Relaxed crystal structures

Mn5As2Te2 (P-3m1), relaxed in r2SCAN+rVV10:
{"group": "P-3m1", "cell": {"a": 4.09, "c": 12.889}, "sites": [["Mn", "1a", 0, 0, 0], ["Mn", "2c", 0, 0, 0.2595], ["Mn", "2d", "1/3", "2/3", 0.434], ["As", "2d", "1/3", "2/3", 0.6317], ["Te", "2d", "1/3", "2/3", 0.1273]]}

Mn4As2Te (R-3m), relaxed in r2SCAN+rVV10:
{"group": "R-3m", "cell": {"a": 4.075, "c": 29.014}, "sites": [["Te", "3a", 0, 0, 0], ["Mn", "6c", 0, 0, 0.3931], ["Mn", "6c", 0, 0, 0.1376], ["As", "6c", 0, 0, 0.2254]]}

Mn4As2Te (I-4m2), relaxed in r2SCAN+rVV10:
{"group": "I-4m2", "cell": {"a": 4.181, "c": 18.576}, "sites": [["Te", "2a", 0, 0, 0], ["Mn", "4f", 0, 0.5, 0.0911], ["Mn", "2c", 0, 0.5, 0.25], ["Mn", "2d", 0, 0.5, 0.75], ["As", "4e", 0, 0, 0.3281]]}

Mn5As2Te2 (P-3m1), relaxed in r2SCAN+rVV10:
{"group": "P-3m1", "cell": {"a": 4.212, "c": 13.505}, "sites": [["Mn", "1a", 0, 0, 0], ["As", "2d", "1/3", "2/3", 0.1078], ["Mn", "2d", "1/3", "2/3", 0.8297], ["Mn", "2d", "1/3", "2/3", 0.2933], ["Te", "2d", "1/3", "2/3", 0.6259]]}

Mn4As2Te (R3m), relaxed in r2SCAN+rVV10:
{"group": "R3m", "cell": {"a": 4.129, "c": 30.123}, "sites": [["As", "3a", 0, 0, 0], ["As", "3a", 0, 0, 0.779], ["Te", "3a", 0, 0, 0.5661], ["Mn", "3a", 0, 0, 0.6918], ["Mn", "3a", 0, 0, 0.0822], ["Mn", "3a", 0, 0, 0.4799], ["Mn", "3a", 0, 0, 0.2809]]}

Mn4Sb2Te (I-4m2), relaxed in r2SCAN+rVV10:
{"group": "I-4m2", "cell": {"a": 4.426, "c": 19.163}, "sites": [["Te", "2a", 0, 0, 0], ["Mn", "4f", 0, 0.5, 0.0818], ["Mn", "2c", 0, 0.5, 0.25], ["Mn", "2d", 0, 0.5, 0.75], ["Sb", "4e", 0, 0, 0.3342]]}

Mn4As2Te (R-3m), relaxed in HSE06:
{"group": "R-3m", "cell": {"a": 4.163, "c": 29.61}, "sites": [["Te", "3a", 0, 0, 0], ["Mn", "6c", 0, 0, 0.3915], ["Mn", "6c", 0, 0, 0.137], ["As", "6c", 0, 0, 0.2258]]}
